Relaxed structures from a DFT study of interstitial Cr at the extrinsic stacking fault on (111) in Si (Fd-3m)

They can include metastable forms and reference structures, such as a clean host or a free molecule. Learned potentials proposed many of the starting structures, and made any amorphous part.

A guest at one site (CrSi240, charge +1, net moment 5 μB), relaxed in r2SCAN:
241
Lattice="11.5496 -6.6682 0 0 13.3363 0 0 0 31.4698" pbc="T T T"
Si 5.776 -3.334 2.338
Si 9.625 -3.334 2.338
Si 0.001 0 2.337
Si 3.85 0 2.337
Si 7.701 0 2.338
Si 1.925 3.334 2.337
Si 5.775 3.334 2.338
Si 9.625 3.334 2.338
Si 0.001 6.668 2.338
Si 3.85 6.668 2.338
Si 7.7 6.668 2.338
Si 1.925 10.002 2.338
Si 7.701 -4.446 3.121
Si 1.926 -1.111 3.121
Si 5.775 -1.111 3.12
Si 9.626 -1.111 3.122
Si 0.001 2.223 3.121
Si 3.851 2.223 3.121
Si 7.7 2.223 3.122
Si 1.926 5.556 3.12
Si 5.775 5.557 3.122
Si 9.626 5.557 3.12
Si 0.001 8.891 3.122
Si 3.851 8.891 3.122
Si 7.7 -4.446 5.479
Si 1.925 -1.112 5.478
Si 5.774 -1.111 5.477
Si 9.625 -1.111 5.479
Si 0 2.223 5.478
Si 3.851 2.223 5.478
Si 7.7 2.222 5.479
Si 1.925 5.556 5.477
Si 5.775 5.557 5.479
Si 9.626 5.557 5.477
Si 0 8.891 5.479
Si 3.85 8.891 5.479
Si 9.626 -5.557 6.262
Si 3.85 -2.222 6.262
Si 7.699 -2.222 6.259
Si 1.925 1.112 6.259
Si 5.774 1.111 6.262
Si 9.625 1.112 6.262
Si 0.001 4.445 6.262
Si 3.85 4.445 6.262
Si 7.701 4.446 6.259
Si 1.925 7.779 6.259
Si 5.775 7.78 6.262
Si 0.001 11.115 6.262
Si 9.623 -5.557 8.62
Si 3.851 -2.223 8.62
Si 7.695 -2.22 8.615
Si 1.925 1.112 8.616
Si 5.776 1.111 8.62
Si 9.625 1.112 8.618
Si 0 4.447 8.62
Si 3.85 4.447 8.62
Si 7.705 4.449 8.615
Si 11.548 4.445 8.62
Si 1.925 7.774 8.615
Si 5.775 7.78 8.618
Si 5.775 -3.334 9.404
Si 9.621 -3.332 9.392
Si 0.003 0.002 9.401
Si 3.847 0.002 9.401
Si 7.701 0.001 9.404
Si 1.925 3.331 9.401
Si 5.779 3.337 9.392
Si 9.625 3.334 9.404
Si -0.001 6.669 9.404
Si 3.851 6.669 9.404
Si 7.699 6.669 9.404
Si 1.925 9.998 9.392
Si 9.578 -3.308 11.745
Si 5.82 3.361 11.745
Si 1.924 9.949 11.745
Si 3.858 -0.005 11.761
Si 7.696 0.004 11.758
Si 11.548 -0.005 11.758
Si 1.924 3.344 11.761
Si 9.63 3.336 11.758
Si 3.851 6.663 11.758
Si 7.703 6.672 11.758
Si 11.541 6.664 11.761
Si 5.769 10.004 11.758
Si 11.495 -4.414 12.526
Si 3.904 2.254 12.526
Si 1.925 12.162 12.526
Si 5.779 -1.113 12.559
Si 9.619 -1.099 12.558
Si 7.713 2.221 12.558
Si 11.541 2.212 12.558
Si 1.925 5.562 12.559
Si 5.78 5.57 12.558
Si 9.621 5.555 12.559
Si 3.858 8.881 12.558
Si 7.686 8.889 12.558
Cr 1.924 1.111 13.739
Si 5.779 -1.113 14.93
Si 9.62 -1.099 14.931
Si 7.713 2.221 14.931
Si 11.542 2.213 14.931
Si 1.925 5.562 14.93
Si 5.78 5.569 14.931
Si 9.621 5.555 14.93
Si 3.859 8.881 14.931
Si 7.687 8.889 14.931
Si 11.497 -4.414 14.963
Si 3.903 2.254 14.963
Si 1.925 12.164 14.963
Si 5.77 -3.332 15.731
Si 9.579 -3.308 15.743
Si 3.858 -0.005 15.728
Si 7.696 0.004 15.73
Si 11.548 -0.005 15.73
Si 1.925 3.345 15.728
Si 9.63 3.336 15.73
Si 5.82 3.36 15.743
Si 3.852 6.663 15.731
Si 7.703 6.672 15.73
Si 11.541 6.663 15.728
Si 1.925 9.95 15.743
Si 5.775 -3.335 18.082
Si 9.621 -3.332 18.093
Si 0.003 0.002 18.085
Si 3.847 0.002 18.085
Si 7.701 0.001 18.082
Si 1.925 3.331 18.085
Si 5.779 3.337 18.093
Si 9.625 3.333 18.082
Si 0 6.669 18.082
Si 3.851 6.669 18.082
Si 7.7 6.669 18.082
Si 1.925 9.998 18.093
Si 9.624 -5.557 18.869
Si 3.851 -2.223 18.869
Si 7.695 -2.22 18.874
Si 1.925 1.112 18.873
Si 5.776 1.111 18.869
Si 9.625 1.112 18.871
Si 0 4.447 18.869
Si 3.85 4.447 18.869
Si 7.705 4.448 18.874
Si 1.925 7.774 18.874
Si 5.775 7.78 18.871
Si -0.001 11.113 18.869
Si 9.626 -5.557 21.245
Si 3.851 -2.222 21.245
Si 7.7 -2.222 21.248
Si 1.926 1.112 21.248
Si 5.775 1.111 21.245
Si 9.626 1.112 21.246
Si 0.001 4.445 21.245
Si 3.85 4.445 21.245
Si 7.702 4.446 21.248
Si 1.926 7.778 21.249
Si 5.776 7.78 21.246
Si 0.001 11.114 21.245
Si 5.775 -3.334 22.033
Si 9.626 -3.334 22.032
Si 0.001 0 22.033
Si 3.851 0 22.033
Si 7.701 0.001 22.033
Si 1.926 3.335 22.033
Si 5.776 3.334 22.032
Si 9.626 3.334 22.033
Si 0 6.668 22.033
Si 3.852 6.668 22.033
Si 7.701 6.669 22.033
Si 1.926 10.003 22.032
Si 5.775 -3.334 24.388
Si 9.626 -3.334 24.387
Si 0.001 0 24.388
Si 3.851 0 24.388
Si 7.7 0 24.388
Si 1.926 3.334 24.388
Si 5.776 3.334 24.388
Si 9.626 3.334 24.388
Si 0.001 6.668 24.388
Si 3.851 6.668 24.388
Si 7.701 6.668 24.388
Si 1.926 10.002 24.388
Si 7.701 -4.445 25.171
Si 1.926 -1.111 25.171
Si 5.776 -1.111 25.171
Si 9.625 -1.112 25.171
Si 0.001 2.223 25.171
Si 3.851 2.223 25.171
Si 7.701 2.223 25.171
Si 1.926 5.557 25.171
Si 5.776 5.557 25.171
Si 9.626 5.557 25.171
Si 0.001 8.891 25.171
Si 3.851 8.891 25.171
Si 7.701 -4.445 27.527
Si 1.926 -1.112 27.528
Si 5.776 -1.111 27.528
Si 9.625 -1.112 27.527
Si 0.001 2.223 27.527
Si 3.851 2.223 27.528
Si 7.701 2.223 27.527
Si 1.926 5.557 27.528
Si 5.776 5.557 27.527
Si 9.626 5.557 27.528
Si 0.001 8.891 27.527
Si 3.851 8.891 27.527
Si 9.626 -5.557 28.311
Si 3.851 -2.223 28.311
Si 7.701 -2.223 28.311
Si 1.926 1.111 28.31
Si 5.776 1.111 28.311
Si 9.626 1.111 28.311
Si 0.001 4.445 28.311
Si 3.851 4.445 28.311
Si 7.701 4.445 28.311
Si 1.926 7.779 28.311
Si 5.776 7.779 28.311
Si 0.001 11.113 28.311
Si 9.625 -5.557 30.668
Si 3.851 -2.223 30.668
Si 7.701 -2.223 30.668
Si 1.926 1.111 30.667
Si 5.776 1.111 30.668
Si 9.625 1.111 30.667
Si 0.001 4.445 30.668
Si 3.851 4.445 30.668
Si 7.701 4.445 30.668
Si 1.926 7.779 30.668
Si 5.776 7.779 30.667
Si 0.001 11.113 30.668
Si 5.776 -3.334 31.451
Si 9.626 -3.334 31.451
Si 0.001 0 31.45
Si 3.851 0 31.45
Si 7.701 0 31.451
Si 1.926 3.334 31.45
Si 5.776 3.334 31.451
Si 9.626 3.334 31.451
Si 0.001 6.668 31.451
Si 3.851 6.668 31.451
Si 7.701 6.668 31.451
Si 1.926 10.002 31.451

A guest at one site (CrSi240, charge +1, net moment 5 μB), relaxed in r2SCAN:
241
Lattice="11.5496 -6.6682 0 0 13.3363 0 0 0 31.4698" pbc="T T T"
Si 5.776 -3.334 2.336
Si 9.626 -3.334 2.335
Si 0.001 0 2.336
Si 3.851 0 2.336
Si 7.701 0 2.336
Si 1.926 3.334 2.336
Si 5.775 3.334 2.335
Si 9.625 3.334 2.336
Si 0.001 6.668 2.336
Si 3.85 6.668 2.336
Si 7.7 6.668 2.336
Si 1.926 10.003 2.335
Si 7.701 -4.445 3.118
Si 1.926 -1.111 3.119
Si 5.776 -1.111 3.119
Si 9.626 -1.112 3.118
Si 0.001 2.223 3.119
Si 3.851 2.223 3.119
Si 7.7 2.223 3.118
Si 1.926 5.557 3.119
Si 5.775 5.557 3.118
Si 9.625 5.557 3.119
Si 0.001 8.892 3.118
Si 3.851 8.892 3.118
Si 7.701 -4.445 5.474
Si 1.926 -1.111 5.476
Si 5.776 -1.111 5.476
Si 9.626 -1.112 5.474
Si 0.001 2.223 5.476
Si 3.85 2.223 5.476
Si 7.7 2.223 5.474
Si 1.926 5.557 5.476
Si 5.775 5.556 5.474
Si 9.625 5.557 5.476
Si 0.001 8.892 5.474
Si 3.85 8.892 5.474
Si 9.626 -5.557 6.258
Si 3.851 -2.222 6.258
Si 7.701 -2.223 6.258
Si 1.926 1.112 6.259
Si 5.775 1.112 6.258
Si 9.626 1.112 6.254
Si 0.001 4.446 6.258
Si 3.851 4.446 6.258
Si 7.7 4.445 6.258
Si 1.926 7.781 6.258
Si 5.776 7.78 6.254
Si 0.001 11.114 6.258
Si 9.625 -5.556 8.615
Si 3.851 -2.223 8.615
Si 7.702 -2.223 8.615
Si 1.926 1.112 8.617
Si 5.776 1.112 8.615
Si 9.625 1.112 8.609
Si 0 4.446 8.615
Si 3.851 4.446 8.615
Si 7.699 4.445 8.615
Si 1.926 7.781 8.615
Si 5.775 7.78 8.609
Si 0.001 11.113 8.615
Si 5.776 -3.336 9.394
Si 9.627 -3.334 9.4
Si 0 0 9.398
Si 3.851 0 9.398
Si 7.703 0 9.394
Si 1.926 3.335 9.398
Si 5.774 3.334 9.4
Si 9.625 3.332 9.394
Si 0 6.67 9.394
Si 3.852 6.67 9.394
Si 7.698 6.669 9.394
Si 1.926 10.004 9.4
Si 7.707 0.002 11.747
Si 11.545 0.005 11.747
Si 9.623 3.328 11.747
Si 3.855 6.673 11.747
Si 7.693 6.67 11.747
Si 5.777 9.996 11.747
Si 9.625 -3.334 11.756
Si -0.001 -0.001 11.754
Si 3.851 0 11.754
Si 1.925 3.336 11.754
Si 5.776 3.334 11.756
Si 1.925 10.002 11.756
Si 7.702 -4.447 12.543
Si 1.926 -1.109 12.54
Si 5.783 -1.116 12.522
Si 9.628 -1.111 12.543
Si 0.002 2.222 12.54
Si 3.849 2.222 12.54
Si 7.699 2.221 12.543
Si 1.926 5.566 12.522
Si 5.773 5.557 12.543
Si 9.618 5.553 12.522
Si -0.001 8.893 12.543
Si 3.852 8.893 12.543
Si 11.535 -4.436 14.913
Si 5.846 -1.151 14.891
Si 9.634 -1.112 14.917
Si 3.866 2.232 14.913
Si 7.695 2.216 14.917
Si 11.547 2.231 14.917
Si 9.555 5.517 14.891
Si 1.926 5.638 14.891
Si 5.767 5.556 14.917
Si 3.854 8.899 14.917
Si 7.705 8.885 14.917
Si 1.926 12.207 14.913
Si 9.619 -3.33 15.723
Si 3.945 -0.055 15.68
Si 7.72 0.003 15.721
Si 11.538 0.016 15.721
Si 5.781 3.338 15.723
Si 9.618 3.316 15.721
Si 1.925 3.444 15.68
Si 11.456 6.614 15.68
Si 3.863 6.684 15.721
Si 7.681 6.671 15.721
Si 1.925 9.995 15.723
Si 5.783 9.985 15.721
Cr 1.925 1.111 16.492
Si 5.779 -3.334 18.073
Si 9.622 -3.331 18.073
Si 3.867 -0.009 18.083
Si 7.703 -0.002 18.073
Si 5.78 3.337 18.073
Si 9.623 3.334 18.073
Si 1.926 3.354 18.082
Si 0.002 6.672 18.073
Si 3.85 6.672 18.073
Si 7.699 6.666 18.073
Si 11.534 6.659 18.083
Si 1.926 9.998 18.073
Si 9.618 -5.55 18.865
Si 7.699 -2.221 18.867
Si 11.541 -2.219 18.865
Si 5.783 1.118 18.865
Si 9.626 1.112 18.865
Si 3.86 4.449 18.865
Si 7.702 4.446 18.867
Si 1.926 7.778 18.867
Si 5.776 7.78 18.865
Si 0.003 11.104 18.865
Si 3.848 11.104 18.865
Si 1.926 1.112 18.971
Si 9.622 -5.554 21.241
Si 7.7 -2.222 21.241
Si 11.546 -2.22 21.241
Si 5.779 1.114 21.241
Si 9.626 1.112 21.24
Si 3.855 4.448 21.241
Si 7.701 4.446 21.241
Si 1.926 7.779 21.241
Si 5.776 7.78 21.241
Si 0.001 11.109 21.241
Si 3.85 11.109 21.241
Si 1.926 1.112 21.325
Si 5.777 -3.335 22.03
Si 9.624 -3.333 22.031
Si 3.868 -0.009 22.042
Si 7.702 0 22.03
Si 5.778 3.336 22.031
Si 9.625 3.333 22.03
Si 1.926 3.354 22.042
Si 0.001 6.67 22.03
Si 3.851 6.67 22.03
Si 7.699 6.668 22.03
Si 11.534 6.659 22.042
Si 1.926 10.001 22.031
Si 5.775 -3.334 24.386
Si 9.625 -3.333 24.386
Si 3.854 -0.002 24.396
Si 7.701 0.001 24.386
Si 1.926 3.338 24.396
Si 5.777 3.335 24.386
Si 9.626 3.334 24.386
Si 0 6.668 24.386
Si 3.851 6.668 24.386
Si 7.7 6.669 24.386
Si 11.547 6.666 24.396
Si 1.926 10.001 24.387
Si 7.7 -4.445 25.169
Si 1.926 -1.113 25.171
Si 5.78 -1.113 25.173
Si 9.626 -1.111 25.169
Si -0.001 2.224 25.171
Si 3.852 2.224 25.171
Si 7.701 2.223 25.169
Si 1.926 5.562 25.173
Si 5.776 5.558 25.169
Si 9.622 5.555 25.173
Si 0.001 8.891 25.169
Si 3.851 8.891 25.169
Si 7.7 -4.445 27.526
Si 1.926 -1.112 27.527
Si 5.777 -1.112 27.529
Si 9.625 -1.111 27.526
Si 0.001 2.223 27.527
Si 3.851 2.223 27.527
Si 7.701 2.223 27.526
Si 1.926 5.558 27.529
Si 5.776 5.557 27.526
Si 9.624 5.556 27.529
Si 0.001 8.891 27.526
Si 3.851 8.891 27.526
Si 9.625 -5.557 28.31
Si 3.851 -2.223 28.31
Si 7.702 -2.223 28.31
Si 1.926 1.112 28.309
Si 5.776 1.112 28.31
Si 9.626 1.112 28.309
Si 0.001 4.446 28.31
Si 3.851 4.446 28.31
Si 7.7 4.445 28.31
Si 1.926 7.781 28.31
Si 5.776 7.78 28.309
Si 0.001 11.114 28.31
Si 9.625 -5.557 30.666
Si 3.851 -2.223 30.666
Si 7.701 -2.223 30.667
Si 1.926 1.112 30.666
Si 5.776 1.111 30.666
Si 9.625 1.112 30.666
Si 0.001 4.446 30.666
Si 3.851 4.446 30.666
Si 7.7 4.445 30.667
Si 1.926 7.78 30.667
Si 5.776 7.78 30.666
Si 0.001 11.114 30.666
Si 5.776 -3.334 31.449
Si 9.626 -3.334 31.449
Si 0.001 0 31.449
Si 3.851 0 31.449
Si 7.701 0 31.449
Si 1.926 3.334 31.449
Si 5.775 3.334 31.449
Si 9.625 3.334 31.449
Si 0.001 6.669 31.449
Si 3.851 6.669 31.449
Si 7.701 6.668 31.449
Si 1.926 10.003 31.449

A guest at one site (CrSi240, charge +1, net moment 5 μB), relaxed in r2SCAN:
241
Lattice="11.5496 -6.6682 0 0 13.3363 0 0 0 31.4698" pbc="T T T"
Si 5.775 -3.334 2.35
Si 9.624 -3.334 2.35
Si 0 0 2.35
Si 3.85 0.001 2.351
Si 7.7 0 2.35
Si 1.925 3.334 2.351
Si 5.775 3.334 2.351
Si 9.625 3.334 2.35
Si 0 6.669 2.35
Si 3.85 6.669 2.35
Si 7.7 6.669 2.35
Si 1.925 10.002 2.35
Si 7.7 -4.445 3.134
Si 1.925 -1.111 3.133
Si 5.775 -1.111 3.133
Si 9.625 -1.111 3.133
Si 0 2.223 3.133
Si 3.85 2.223 3.134
Si 7.7 2.223 3.133
Si 1.925 5.557 3.133
Si 5.775 5.557 3.133
Si 9.625 5.557 3.133
Si 0 8.891 3.134
Si 3.85 8.891 3.133
Si 7.7 -4.445 5.491
Si 1.925 -1.111 5.49
Si 5.775 -1.111 5.49
Si 9.625 -1.111 5.49
Si 0 2.223 5.49
Si 3.85 2.223 5.491
Si 7.7 2.223 5.49
Si 1.925 5.557 5.49
Si 5.775 5.557 5.49
Si 9.624 5.557 5.49
Si 0 8.891 5.491
Si 3.85 8.891 5.49
Si 9.625 -5.557 6.274
Si 3.85 -2.222 6.273
Si 7.7 -2.222 6.274
Si 1.925 1.112 6.274
Si 5.775 1.112 6.274
Si 9.625 1.112 6.274
Si 0 4.446 6.273
Si 3.85 4.446 6.274
Si 7.7 4.446 6.273
Si 1.925 7.78 6.274
Si 5.775 7.78 6.274
Si 0 11.114 6.274
Si 9.624 -5.557 8.631
Si 3.85 -2.222 8.63
Si 7.7 -2.222 8.631
Si 1.925 1.112 8.63
Si 5.775 1.112 8.63
Si 9.625 1.111 8.631
Si 0 4.446 8.63
Si 3.85 4.446 8.63
Si 7.7 4.446 8.63
Si 1.925 7.78 8.631
Si 5.774 7.78 8.631
Si 0 11.114 8.631
Si 5.775 -3.333 9.413
Si 9.625 -3.334 9.413
Si 0 0 9.414
Si 3.85 0 9.413
Si 7.7 0 9.414
Si 1.925 3.335 9.413
Si 5.775 3.335 9.413
Si 9.624 3.334 9.413
Si 0.001 6.669 9.413
Si 3.85 6.668 9.414
Si 7.699 6.669 9.413
Si 1.925 10.003 9.413
Si 5.775 -3.333 11.768
Si 9.624 -3.335 11.768
Si 0 0 11.769
Si 3.85 0 11.768
Si 7.699 0 11.769
Si 1.924 3.334 11.768
Si 5.775 3.334 11.768
Si 9.624 3.334 11.768
Si 0 6.669 11.768
Si 3.85 6.668 11.769
Si 7.699 6.669 11.768
Si 1.924 10.003 11.768
Si 7.7 -4.445 12.555
Si 1.925 -1.111 12.556
Si 5.774 -1.111 12.556
Si 9.626 -1.112 12.553
Si 0 2.223 12.556
Si 3.85 2.223 12.553
Si 7.699 2.223 12.556
Si 1.925 5.557 12.556
Si 5.775 5.557 12.556
Si 9.623 5.556 12.553
Si 0 8.891 12.555
Si 3.85 8.893 12.553
Si 7.7 -4.445 14.93
Si 11.548 -4.444 14.932
Si 1.925 -1.112 14.932
Si 5.775 -1.112 14.932
Si 9.63 -1.114 14.927
Si 3.85 2.223 14.928
Si 7.701 2.224 14.932
Si 1.924 5.558 14.932
Si 5.776 5.558 14.932
Si 9.62 5.554 14.927
Si 0 8.891 14.93
Si 3.85 8.897 14.927
Si 5.776 -3.334 15.719
Si 9.624 -3.334 15.719
Si 3.85 0.004 15.716
Si 7.703 -0.002 15.708
Si 1.928 3.333 15.716
Si 5.772 3.333 15.716
Si 9.625 3.334 15.719
Si 0 6.669 15.719
Si 3.85 6.673 15.708
Si 7.699 6.669 15.719
Si 11.546 6.666 15.708
Si 1.924 10.002 15.719
Si 5.776 -3.328 18.071
Si 9.629 -3.337 18.071
Si 3.85 -0.009 18.073
Si 7.745 -0.026 18.058
Si 1.917 3.34 18.073
Si 5.783 3.339 18.074
Si 9.621 3.331 18.071
Si 11.505 6.642 18.058
Si 0.005 6.667 18.071
Si 3.85 6.721 18.058
Si 7.695 6.667 18.071
Si 1.924 10.008 18.071
Si 1.872 1.081 18.838
Si 5.828 1.081 18.838
Si 3.85 4.508 18.838
Si 7.705 -2.234 18.87
Si 11.545 -2.22 18.871
Si 9.638 1.114 18.87
Si 7.704 4.448 18.871
Si 11.545 4.434 18.87
Si 1.917 7.79 18.87
Si 5.783 7.79 18.87
Si 9.612 7.782 18.87
Si 3.85 11.109 18.871
Cr 3.85 2.224 20.061
Si 7.705 -2.234 21.244
Si 11.546 -2.22 21.242
Si 9.638 1.114 21.244
Si 7.704 4.448 21.242
Si 11.545 4.434 21.243
Si 1.917 7.79 21.244
Si 5.783 7.791 21.244
Si 9.612 7.782 21.243
Si 3.85 11.109 21.242
Si 1.871 1.081 21.275
Si 5.829 1.08 21.275
Si 3.85 4.508 21.275
Si 5.776 -3.328 22.043
Si 9.629 -3.337 22.043
Si 3.85 -0.009 22.041
Si 1.917 3.34 22.041
Si 5.783 3.339 22.041
Si 9.621 3.331 22.043
Si 0.006 6.667 22.043
Si 7.695 6.667 22.043
Si 1.924 10.008 22.043
Si 7.746 -0.026 22.057
Si 11.504 6.642 22.057
Si 3.85 6.722 22.057
Si 5.776 -3.334 24.397
Si 9.624 -3.334 24.397
Si 3.85 0.004 24.4
Si 7.704 -0.002 24.409
Si 1.928 3.333 24.4
Si 5.772 3.333 24.4
Si 9.625 3.334 24.397
Si 0 6.669 24.397
Si 3.85 6.673 24.409
Si 7.699 6.669 24.397
Si 11.546 6.666 24.409
Si 1.924 10.002 24.397
Si 7.7 -4.445 25.183
Si 11.548 -4.444 25.181
Si 1.925 -1.112 25.181
Si 5.775 -1.112 25.181
Si 9.63 -1.114 25.186
Si 3.85 2.223 25.185
Si 7.701 2.224 25.181
Si 1.924 5.558 25.181
Si 5.776 5.558 25.181
Si 9.62 5.554 25.186
Si 0 8.891 25.183
Si 3.85 8.897 25.186
Si 7.7 -4.445 27.539
Si 1.926 -1.11 27.539
Si 5.774 -1.11 27.539
Si 9.626 -1.112 27.542
Si 0.001 2.223 27.539
Si 3.85 2.223 27.542
Si 7.699 2.223 27.539
Si 1.925 5.556 27.539
Si 5.775 5.556 27.539
Si 9.623 5.557 27.542
Si 0 8.891 27.539
Si 3.85 8.893 27.542
Si 9.625 -5.556 28.322
Si 3.85 -2.221 28.324
Si 7.699 -2.222 28.322
Si 1.925 1.112 28.323
Si 5.775 1.112 28.323
Si 9.625 1.112 28.322
Si 0.001 4.445 28.324
Si 3.85 4.446 28.323
Si 7.699 4.445 28.324
Si 1.925 7.78 28.322
Si 5.775 7.78 28.322
Si 0 11.114 28.322
Si 9.625 -5.556 30.679
Si 3.85 -2.222 30.681
Si 7.699 -2.222 30.679
Si 1.925 1.112 30.68
Si 5.775 1.112 30.68
Si 9.624 1.112 30.679
Si 0 4.446 30.681
Si 3.85 4.446 30.68
Si 7.699 4.446 30.681
Si 1.925 7.779 30.679
Si 5.775 7.779 30.679
Si 0 11.114 30.679
Si 5.775 -3.334 31.463
Si 9.625 -3.334 31.463
Si 0 0 31.463
Si 3.85 0.001 31.464
Si 7.7 0 31.463
Si 1.925 3.334 31.464
Si 5.775 3.334 31.464
Si 9.625 3.335 31.463
Si 0 6.669 31.463
Si 3.85 6.669 31.463
Si 7.7 6.669 31.463
Si 1.925 10.002 31.463
